Relaxed structures from a DFT study of Se on Si's site next to interstitial H in Si (Fd-3m)

They can include metastable forms, forms that only their symmetry keeps from distorting, and reference structures, such as a clean host or a free molecule. Many lattices were held, and may come from another functional. Learned potentials proposed many of the starting structures, and made any amorphous part.

A supercell with the defect (1 H, 1 Se and 63 Si atoms, charge +1), relaxed in r2SCAN:
65
Lattice="10.8884 0 0 0 0 10.8885 0 -10.8885 0" pbc="T T T"
Si 0.666 -10.195 0.647
Si 6.187 -4.827 0.615
Si 6.121 -10.202 0.698
Si 3.402 -7.479 0.676
Si 8.879 -7.528 0.694
Si 0.665 -4.767 0.706
Se 3.395 -2.039 0.675
Si 8.845 -2.043 0.682
Si 4.763 -8.832 2.037
Si 7.518 -6.165 2.023
Si 2.033 -6.135 2.037
Si 10.188 -3.408 2.049
Si 7.497 -0.671 2.035
Si 10.23 -8.867 2.059
Si 1.971 -0.626 2.062
Si 5.196 -3.827 2.465
H 6.113 -4.683 3.322
Si 3.411 -10.2 3.392
Si 8.845 -10.208 3.407
Si 0.68 -7.489 3.41
Si 6.12 -7.484 3.405
Si 8.834 -4.771 3.41
Si 0.666 -2.065 3.407
Si 3.336 -4.82 3.46
Si 6.185 -1.978 3.465
Si 2.039 -8.849 4.765
Si 7.485 -8.842 4.758
Si 4.737 -6.161 4.801
Si 10.208 -6.122 4.761
Si 2.033 -3.397 4.775
Si 7.516 -3.386 4.803
Si 4.756 -0.662 4.765
Si 10.204 -0.676 4.767
Si 0.671 -10.202 6.118
Si 6.127 -10.206 6.121
Si 8.843 -7.482 6.121
Si 0.682 -4.773 6.128
Si 6.119 -4.766 6.126
Si 3.403 -2.038 6.118
Si 3.407 -7.519 6.156
Si 8.879 -2.057 6.166
Si 4.783 -8.859 7.497
Si 10.205 -8.839 7.48
Si 2.041 -6.127 7.487
Si 7.486 -6.119 7.482
Si 4.764 -3.397 7.473
Si 10.231 -3.421 7.504
Si 2.04 -0.674 7.465
Si 7.49 -0.674 7.481
Si 3.374 -10.19 8.829
Si 8.836 -10.199 8.838
Si 0.672 -7.477 8.843
Si 6.126 -7.483 8.844
Si 3.411 -4.753 8.839
Si 8.847 -4.768 8.846
Si 6.123 -2.057 8.842
Si 0.665 -2.007 8.833
Si 4.788 -0.616 10.144
Si 2.039 -8.826 10.201
Si 7.489 -8.844 10.201
Si 4.757 -6.126 10.189
Si 10.205 -6.127 10.205
Si 1.968 -3.424 10.152
Si 7.499 -3.397 10.198
Si 10.185 -0.673 10.201

A supercell with the defect (1 H, 1 Se and 63 Si atoms, charge +1), relaxed in HSE06:
65
Lattice="10.8884 0 0 0 0 10.8885 0 -10.8885 0" pbc="T T T"
Si 0.665 -10.194 0.645
Si 6.187 -4.828 0.616
Si 6.12 -10.202 0.699
Si 3.402 -7.479 0.676
Si 8.878 -7.528 0.694
Si 0.666 -4.766 0.705
Se 3.391 -2.037 0.674
Si 8.844 -2.043 0.682
Si 4.763 -8.831 2.037
Si 7.517 -6.163 2.023
Si 2.033 -6.135 2.036
Si 10.188 -3.408 2.048
Si 7.498 -0.671 2.035
Si 10.23 -8.866 2.058
Si 1.973 -0.628 2.058
Si 5.205 -3.836 2.474
H 6.122 -4.699 3.336
Si 3.411 -10.201 3.392
Si 8.845 -10.207 3.407
Si 0.679 -7.488 3.41
Si 6.119 -7.483 3.405
Si 8.833 -4.771 3.409
Si 0.665 -2.064 3.407
Si 3.337 -4.82 3.46
Si 6.185 -1.978 3.465
Si 2.04 -8.848 4.764
Si 7.485 -8.841 4.757
Si 4.738 -6.159 4.799
Si 10.207 -6.121 4.76
Si 2.033 -3.396 4.774
Si 7.515 -3.386 4.801
Si 4.756 -0.662 4.766
Si 10.204 -0.676 4.766
Si 0.671 -10.202 6.117
Si 6.127 -10.206 6.121
Si 8.842 -7.482 6.121
Si 0.681 -4.772 6.127
Si 6.119 -4.765 6.124
Si 3.403 -2.038 6.119
Si 3.408 -7.518 6.155
Si 8.878 -2.057 6.166
Si 4.783 -8.859 7.496
Si 10.204 -8.838 7.479
Si 2.041 -6.126 7.486
Si 7.486 -6.118 7.481
Si 4.765 -3.396 7.473
Si 10.231 -3.42 7.504
Si 2.039 -0.673 7.463
Si 7.489 -0.674 7.482
Si 3.372 -10.19 8.829
Si 8.835 -10.199 8.838
Si 0.671 -7.476 8.842
Si 6.126 -7.484 8.843
Si 3.412 -4.753 8.839
Si 8.847 -4.768 8.846
Si 6.122 -2.057 8.844
Si 0.664 -2.006 8.833
Si 4.783 -0.618 10.147
Si 2.039 -8.824 10.2
Si 7.488 -8.844 10.201
Si 4.757 -6.127 10.189
Si 10.205 -6.126 10.205
Si 1.972 -3.42 10.154
Si 7.499 -3.397 10.198
Si 10.185 -0.672 10.2

A supercell with the defect (1 H, 1 Se and 63 Si atoms, charge +1), relaxed in PBEsol:
65
Lattice="10.8884 0 0 0 0 10.8885 0 -10.8885 0" pbc="T T T"
Si 0.669 -10.198 0.642
Si 6.186 -4.827 0.608
Si 6.12 -10.202 0.697
Si 3.404 -7.478 0.674
Si 8.881 -7.534 0.701
Si 0.662 -4.768 0.706
Se 3.419 -2.064 0.701
Si 8.847 -2.044 0.682
Si 4.763 -8.83 2.036
Si 7.512 -6.162 2.023
Si 2.031 -6.138 2.034
Si 7.5 -0.669 2.032
Si 10.238 -8.872 2.062
Si 10.186 -3.411 2.052
Si 1.973 -0.633 2.058
Si 5.197 -3.824 2.462
H 6.148 -4.698 3.336
Si 3.407 -10.198 3.387
Si 8.844 -10.207 3.407
Si 0.681 -7.487 3.414
Si 6.116 -7.479 3.405
Si 8.825 -4.77 3.41
Si 0.662 -2.064 3.408
Si 3.33 -4.816 3.455
Si 6.185 -1.97 3.465
Si 2.04 -8.848 4.766
Si 7.484 -8.838 4.755
Si 4.735 -6.155 4.796
Si 10.204 -6.119 4.759
Si 2.03 -3.394 4.776
Si 7.509 -3.386 4.801
Si 4.752 -0.656 4.763
Si 10.199 -0.677 4.768
Si 0.669 -10.202 6.116
Si 6.129 -10.206 6.119
Si 8.843 -7.482 6.12
Si 0.683 -4.776 6.127
Si 6.116 -4.765 6.123
Si 3.405 -2.036 6.116
Si 3.412 -7.521 6.157
Si 8.881 -2.065 6.171
Si 4.787 -8.864 7.5
Si 10.205 -8.838 7.479
Si 2.042 -6.129 7.486
Si 7.485 -6.117 7.478
Si 4.765 -3.395 7.472
Si 10.239 -3.425 7.511
Si 2.039 -0.674 7.461
Si 7.491 -0.675 7.478
Si 3.369 -10.191 8.83
Si 8.832 -10.196 8.835
Si 0.669 -7.474 8.842
Si 6.127 -7.482 8.843
Si 8.845 -4.769 8.846
Si 3.407 -4.748 8.836
Si 6.121 -2.054 8.842
Si 0.668 -2.003 8.838
Si 2.038 -8.822 10.199
Si 7.489 -8.841 10.201
Si 4.752 -6.124 10.182
Si 10.2 -6.127 10.206
Si 1.971 -3.421 10.16
Si 7.5 -3.393 10.195
Si 10.181 -0.67 10.198
Si 4.782 -0.621 10.15

A supercell with the defect (1 H, 1 Se and 63 Si atoms, charge +1), relaxed in RPBE:
65
Lattice="10.8884 0 0 0 0 10.8885 0 -10.8885 0" pbc="T T T"
Si 0.668 -10.197 0.644
Si 6.186 -4.826 0.609
Si 6.122 -10.2 0.696
Si 3.403 -7.478 0.675
Si 8.88 -7.53 0.698
Si 0.663 -4.768 0.706
Se 3.417 -2.06 0.698
Si 8.846 -2.044 0.682
Si 4.763 -8.831 2.036
Si 7.514 -6.162 2.023
Si 2.031 -6.137 2.035
Si 7.499 -0.669 2.033
Si 10.234 -8.87 2.06
Si 10.186 -3.409 2.051
Si 1.971 -0.629 2.063
Si 5.196 -3.826 2.462
H 6.133 -4.693 3.329
Si 3.409 -10.197 3.39
Si 8.845 -10.207 3.407
Si 0.68 -7.488 3.412
Si 6.118 -7.481 3.405
Si 8.829 -4.77 3.41
Si 0.663 -2.064 3.409
Si 3.331 -4.817 3.457
Si 6.184 -1.972 3.464
Si 2.039 -8.848 4.766
Si 7.484 -8.839 4.756
Si 4.736 -6.157 4.797
Si 10.205 -6.12 4.76
Si 2.03 -3.395 4.776
Si 7.511 -3.385 4.801
Si 4.753 -0.658 4.764
Si 10.201 -0.676 4.768
Si 0.67 -10.202 6.117
Si 6.128 -10.206 6.12
Si 8.843 -7.482 6.121
Si 0.682 -4.775 6.127
Si 6.118 -4.765 6.124
Si 3.404 -2.037 6.117
Si 3.409 -7.519 6.156
Si 8.88 -2.061 6.168
Si 4.785 -8.862 7.498
Si 10.204 -8.838 7.479
Si 2.041 -6.128 7.487
Si 7.485 -6.118 7.48
Si 4.765 -3.396 7.473
Si 10.235 -3.422 7.508
Si 2.039 -0.674 7.463
Si 7.491 -0.674 7.479
Si 3.371 -10.191 8.83
Si 8.835 -10.197 8.836
Si 0.67 -7.476 8.842
Si 6.127 -7.483 8.843
Si 3.409 -4.752 8.837
Si 8.846 -4.769 8.846
Si 6.124 -2.055 8.841
Si 0.667 -2.005 8.836
Si 4.788 -0.619 10.147
Si 2.039 -8.824 10.2
Si 7.489 -8.842 10.201
Si 4.754 -6.127 10.185
Si 10.202 -6.127 10.206
Si 1.969 -3.425 10.156
Si 7.5 -3.394 10.196
Si 10.183 -0.672 10.199
